Relaxed crystal structures

La7Y24GaO48 (R-3), relaxed in HSE06:
{"group": "R-3", "cell": {"a": 15.123, "c": 18.624}, "sites": [["La", "3a", 0, 0, 0], ["La", "9d", 0.5, 0, 0.5], ["La", "9e", 0.5, 0, 0], ["Y", "18f", 0.0106, 0.2426, 0.9908], ["Y", "18f", 0.012, 0.2329, 0.4907], ["Y", "18f", 0.0716, 0.9, 0.6754], ["Y", "18f", 0.0744, 0.8961, 0.175], ["Ga", "3b", 0, 0, 0.5], ["O", "18f", 0.0007, 0.5229, 0.6279], ["O", "18f", 0.0063, 0.7296, 0.1259], ["O", "18f", 0.0059, 0.7364, 0.625], ["O", "18f", 0.009, 0.5252, 0.1285], ["O", "18f", 0.0648, 0.1387, 0.5563], ["O", "18f", 0.0649, 0.9085, 0.8047], ["O", "18f", 0.0662, 0.9067, 0.3009], ["O", "18f", 0.0746, 0.1634, 0.0569]]}

CaLa7Y24O48 (R-3), relaxed in HSE06:
{"group": "R-3", "cell": {"a": 15.201, "c": 18.68}, "sites": [["Ca", "3a", 0, 0, 0], ["La", "3b", 0, 0, 0.5], ["La", "9d", 0.5, 0, 0.5], ["La", "9e", 0.5, 0, 0], ["Y", "18f", 0.0097, 0.2361, 0.9905], ["Y", "18f", 0.0096, 0.241, 0.4902], ["Y", "18f", 0.0732, 0.8982, 0.1751], ["Y", "18f", 0.0741, 0.897, 0.6761], ["O", "18f", 0.0034, 0.5226, 0.1274], ["O", "18f", 0.0043, 0.7319, 0.127], ["O", "18f", 0.0051, 0.5234, 0.6272], ["O", "18f", 0.005, 0.731, 0.6268], ["O", "18f", 0.0653, 0.9083, 0.3043], ["O", "18f", 0.0657, 0.9078, 0.8023], ["O", "18f", 0.073, 0.16, 0.0582], ["O", "18f", 0.0737, 0.1625, 0.5574]]}

La7Y24SnO48 (R-3), relaxed in HSE06:
{"group": "R-3", "cell": {"a": 15.185, "c": 18.672}, "sites": [["La", "3a", 0, 0, 0], ["La", "9d", 0.5, 0, 0.5], ["La", "9e", 0.5, 0, 0], ["Y", "18f", 0.01, 0.2414, 0.9904], ["Y", "18f", 0.0106, 0.2371, 0.4903], ["Y", "18f", 0.0726, 0.8986, 0.6765], ["Y", "18f", 0.074, 0.8967, 0.1756], ["Sn", "3b", 0, 0, 0.5], ["O", "18f", 0.0025, 0.5228, 0.6274], ["O", "18f", 0.0052, 0.7304, 0.1265], ["O", "18f", 0.005, 0.7336, 0.6263], ["O", "18f", 0.0064, 0.5239, 0.1278], ["O", "18f", 0.0651, 0.9082, 0.8042], ["O", "18f", 0.0657, 0.9073, 0.3019], ["O", "18f", 0.0698, 0.1526, 0.5574], ["O", "18f", 0.074, 0.1628, 0.0573]]}

BaLa7Y24O48 (P-1), relaxed in HSE06:
{"group": "P-1", "cell": {"a": 10.78, "b": 10.796, "c": 10.818, "alpha": 90.23, "beta": 90.12, "gamma": 90.08}, "sites": [["Ba", "1a", 0, 0, 0], ["La", "1b", 0, 0, 0.5], ["La", "1c", 0, 0.5, 0], ["La", "1d", 0.5, 0, 0], ["La", "1e", 0.5, 0.5, 0], ["La", "1f", 0.5, 0, 0.5], ["La", "1g", 0, 0.5, 0.5], ["La", "1h", 0.5, 0.5, 0.5], ["Y", "2i", 0.0011, 0.2233, 0.7487], ["Y", "2i", 0.0036, 0.7185, 0.7484], ["Y", "2i", 0.2216, 0.7503, 0.5007], ["Y", "2i", 0.2243, 0.252, 0.9952], ["Y", "2i", 0.2497, 0.4996, 0.279], ["Y", "2i", 0.2507, 0.0023, 0.721], ["Y", "2i", 0.2507, 0.5012, 0.7785], ["Y", "2i", 0.2535, 0.9926, 0.2229], ["Y", "2i", 0.2788, 0.2495, 0.4985], ["Y", "2i", 0.2796, 0.749, 0.0017], ["Y", "2i", 0.4991, 0.2805, 0.7483], ["Y", "2i", 0.5, 0.2205, 0.2496], ["O", "2i", 0.1044, 0.3728, 0.8526], ["O", "2i", 0.1044, 0.6301, 0.3556], ["O", "2i", 0.1036, 0.8695, 0.6488], ["O", "2i", 0.1098, 0.1323, 0.1481], ["O", "2i", 0.1311, 0.1469, 0.6009], ["O", "2i", 0.1305, 0.3541, 0.3946], ["O", "2i", 0.132, 0.6465, 0.8955], ["O", "2i", 0.1378, 0.844, 0.1151], ["O", "2i", 0.1453, 0.393, 0.1312], ["O", "2i", 0.146, 0.6055, 0.632], ["O", "2i", 0.1481, 0.8955, 0.3722], ["O", "2i", 0.1546, 0.115, 0.8616], ["O", "2i", 0.3532, 0.3964, 0.6303], ["O", "2i", 0.3529, 0.8955, 0.8695], ["O", "2i", 0.3544, 0.1034, 0.3679], ["O", "2i", 0.3541, 0.6029, 0.1319], ["O", "2i", 0.3677, 0.1452, 0.1046], ["O", "2i", 0.3692, 0.3555, 0.8938], ["O", "2i", 0.3686, 0.6459, 0.396], ["O", "2i", 0.3694, 0.8536, 0.6048], ["O", "2i", 0.3952, 0.3685, 0.3534], ["O", "2i", 0.396, 0.1326, 0.6439], ["O", "2i", 0.3969, 0.6313, 0.8539], ["O", "2i", 0.4002, 0.8678, 0.1472]]}

SrLa7Y24O48 (P-1), relaxed in HSE06:
{"group": "P-1", "cell": {"a": 10.769, "b": 10.774, "c": 10.797, "alpha": 90.05, "beta": 90.12, "gamma": 90.13}, "sites": [["Sr", "1a", 0, 0, 0], ["La", "1b", 0, 0, 0.5], ["La", "1c", 0, 0.5, 0], ["La", "1d", 0.5, 0, 0], ["La", "1e", 0.5, 0.5, 0], ["La", "1f", 0.5, 0, 0.5], ["La", "1g", 0, 0.5, 0.5], ["La", "1h", 0.5, 0.5, 0.5], ["Y", "2i", 0.0001, 0.2198, 0.7513], ["Y", "2i", 0.0037, 0.7191, 0.7484], ["Y", "2i", 0.2213, 0.2492, 0.9947], ["Y", "2i", 0.2215, 0.7501, 0.4996], ["Y", "2i", 0.2497, 0.0011, 0.722], ["Y", "2i", 0.2496, 0.4996, 0.2789], ["Y", "2i", 0.2507, 0.5001, 0.7786], ["Y", "2i", 0.2514, 0.9948, 0.2207], ["Y", "2i", 0.2784, 0.7504, 0.0007], ["Y", "2i", 0.2785, 0.2492, 0.4993], ["Y", "2i", 0.4995, 0.2207, 0.2501], ["Y", "2i", 0.4996, 0.2797, 0.7491], ["O", "2i", 0.1041, 0.3702, 0.8535], ["O", "2i", 0.1043, 0.6307, 0.3538], ["O", "2i", 0.1042, 0.8688, 0.6471], ["O", "2i", 0.1063, 0.1325, 0.1476], ["O", "2i", 0.1303, 0.3538, 0.395], ["O", "2i", 0.1311, 0.1462, 0.6031], ["O", "2i", 0.1322, 0.6451, 0.8951], ["O", "2i", 0.1347, 0.8509, 0.1082], ["O", "2i", 0.1451, 0.3917, 0.1311], ["O", "2i", 0.1466, 0.6048, 0.6314], ["O", "2i", 0.147, 0.8956, 0.37], ["O", "2i", 0.1493, 0.1077, 0.8655], ["O", "2i", 0.3534, 0.3957, 0.6306], ["O", "2i", 0.3531, 0.6034, 0.1311], ["O", "2i", 0.3537, 0.1036, 0.3681], ["O", "2i", 0.3548, 0.895, 0.8687], ["O", "2i", 0.3662, 0.1448, 0.1043], ["O", "2i", 0.3688, 0.3538, 0.8945], ["O", "2i", 0.3685, 0.6459, 0.3954], ["O", "2i", 0.3694, 0.8529, 0.6044], ["O", "2i", 0.395, 0.3686, 0.3537], ["O", "2i", 0.3958, 0.1318, 0.6453], ["O", "2i", 0.3967, 0.6308, 0.8534], ["O", "2i", 0.3983, 0.8679, 0.1464]]}

PbLa7Y24O48 (R-3), relaxed in HSE06:
{"group": "R-3", "cell": {"a": 15.207, "c": 18.692}, "sites": [["Pb", "3a", 0, 0, 0], ["La", "3b", 0, 0, 0.5], ["La", "9d", 0.5, 0, 0.5], ["La", "9e", 0.5, 0, 0], ["Y", "18f", 0.01, 0.2386, 0.9901], ["Y", "18f", 0.0098, 0.2409, 0.4903], ["Y", "18f", 0.073, 0.8981, 0.1768], ["Y", "18f", 0.074, 0.8969, 0.6758], ["O", "18f", 0.0031, 0.5228, 0.1272], ["O", "18f", 0.0054, 0.5233, 0.6276], ["O", "18f", 0.0049, 0.7307, 0.6267], ["O", "18f", 0.0047, 0.7325, 0.1267], ["O", "18f", 0.0651, 0.9081, 0.3041], ["O", "18f", 0.0655, 0.9076, 0.8022], ["O", "18f", 0.072, 0.1588, 0.0583], ["O", "18f", 0.0739, 0.1626, 0.5574]]}

La7Y24InO48 (R-3), relaxed in HSE06:
{"group": "R-3", "cell": {"a": 15.166, "c": 18.657}, "sites": [["La", "3a", 0, 0, 0], ["La", "9d", 0.5, 0, 0.5], ["La", "9e", 0.5, 0, 0], ["Y", "18f", 0.0102, 0.2417, 0.9906], ["Y", "18f", 0.0111, 0.2359, 0.4904], ["Y", "18f", 0.0724, 0.899, 0.676], ["Y", "18f", 0.0742, 0.8965, 0.1754], ["In", "3b", 0, 0, 0.5], ["O", "18f", 0.002, 0.5229, 0.6276], ["O", "18f", 0.0053, 0.7343, 0.6258], ["O", "18f", 0.0056, 0.7301, 0.1262], ["O", "18f", 0.0072, 0.5242, 0.1281], ["O", "18f", 0.065, 0.9083, 0.8045], ["O", "18f", 0.0659, 0.9071, 0.3015], ["O", "18f", 0.0683, 0.1486, 0.5574], ["O", "18f", 0.0743, 0.163, 0.0572]]}

La7Y24AlO48 (R-3), relaxed in HSE06:
{"group": "R-3", "cell": {"a": 15.107, "c": 18.602}, "sites": [["La", "3a", 0, 0, 0], ["La", "9d", 0.5, 0, 0.5], ["La", "9e", 0.5, 0, 0], ["Y", "18f", 0.0108, 0.2429, 0.9909], ["Y", "18f", 0.0123, 0.2317, 0.4909], ["Y", "18f", 0.0713, 0.9003, 0.6749], ["Y", "18f", 0.0744, 0.8959, 0.1749], ["Al", "3b", 0, 0, 0.5], ["O", "18f", 0.0002, 0.5229, 0.628], ["O", "18f", 0.0061, 0.7372, 0.6246], ["O", "18f", 0.0066, 0.7294, 0.1258], ["O", "18f", 0.0097, 0.5257, 0.1286], ["O", "18f", 0.0633, 0.1341, 0.5556], ["O", "18f", 0.0649, 0.9086, 0.8047], ["O", "18f", 0.0663, 0.9065, 0.3008], ["O", "18f", 0.0748, 0.1635, 0.0569]]}

La7Y24VO48 (R-3), relaxed in HSE06:
{"group": "R-3", "cell": {"a": 15.127, "c": 18.626}, "sites": [["La", "3a", 0, 0, 0], ["La", "9d", 0.5, 0, 0.5], ["La", "9e", 0.5, 0, 0], ["Y", "18f", 0.0105, 0.2424, 0.9908], ["Y", "18f", 0.0117, 0.233, 0.4906], ["Y", "18f", 0.0718, 0.8997, 0.6754], ["Y", "18f", 0.0744, 0.8961, 0.1751], ["V", "3b", 0, 0, 0.5], ["O", "18f", 0.001, 0.5229, 0.6278], ["O", "18f", 0.0062, 0.7297, 0.126], ["O", "18f", 0.0057, 0.736, 0.6252], ["O", "18f", 0.0088, 0.5252, 0.1284], ["O", "18f", 0.0649, 0.9085, 0.8045], ["O", "18f", 0.0656, 0.1402, 0.5563], ["O", "18f", 0.0661, 0.9067, 0.3012], ["O", "18f", 0.0745, 0.1633, 0.057]]}
